Relaxed crystal structures

MgMoO3 (P-1), relaxed in r2SCAN+U:
{"group": "P-1", "cell": {"a": 5.142, "b": 5.155, "c": 5.512, "alpha": 91.52, "beta": 115.31, "gamma": 119.58}, "sites": [["Mg", "2i", 0.2062, 0.3515, 0.0644], ["Mo", "2i", 0.1968, 0.8314, 0.5448], ["O", "2i", 0.0039, 0.0553, 0.2668], ["O", "2i", 0.2969, 0.7595, 0.2445], ["O", "2i", 0.3151, 0.5681, 0.7507]]}

Cr4Mo2O9 (P-3c1), relaxed in r2SCAN+U:
{"group": "P-3c1", "cell": {"a": 5.044, "c": 14.205}, "sites": [["Mo", "4d", "1/3", "2/3", 0.0133], ["Cr", "4d", "1/3", "2/3", 0.3162], ["Cr", "4c", 0, 0, 0.1584], ["O", "6f", 0.3077, 0, 0.25], ["O", "12g", 0.3538, 0.3213, 0.0909]]}

Al4Mo2O9 (P-3c1), relaxed in HSE06:
{"group": "P-3c1", "cell": {"a": 4.791, "c": 14.077}, "sites": [["Mo", "4d", "1/3", "2/3", 0.0092], ["Al", "4d", "1/3", "2/3", 0.3104], ["Al", "4c", 0, 0, 0.1578], ["O", "6f", 0.308, 0, 0.25], ["O", "12g", 0.3492, 0.3165, 0.0962]]}

Al4Mo2O9 (C2/m), relaxed in r2SCAN+U:
{"group": "C2/m", "cell": {"a": 12.471, "b": 2.991, "c": 17.638, "beta": 101.78}, "sites": [["Al", "4i", 0.0785, 0, 0.0879], ["Al", "4i", 0.0878, 0, 0.4317], ["Al", "4i", 0.1012, 0, 0.778], ["Al", "4i", 0.3383, 0, 0.0578], ["Mo", "4i", 0.3407, 0, 0.3889], ["Mo", "4i", 0.3533, 0, 0.7338], ["O", "4i", 0.1473, 0, 0.1843], ["O", "4i", 0.1559, 0, 0.5283], ["O", "4i", 0.1625, 0, 0.8771], ["O", "4i", 0.1734, 0, 0.0216], ["O", "4i", 0.166, 0, 0.3577], ["O", "4i", 0.1788, 0, 0.7032], ["O", "4i", 0.4733, 0, 0.2405], ["O", "4i", 0.4867, 0, 0.5858], ["O", "4i", 0.5022, 0, 0.9258]]}

Al4Mo2O9 (P-3c1), relaxed in r2SCAN+U:
{"group": "P-3c1", "cell": {"a": 4.993, "c": 13.367}, "sites": [["Al", "4d", "1/3", "2/3", 0.0182], ["Al", "4d", "1/3", "2/3", 0.318], ["Mo", "4c", 0, 0, 0.1504], ["O", "6f", 0.3424, 0, 0.25], ["O", "12g", 0.3874, 0.3586, 0.0804]]}
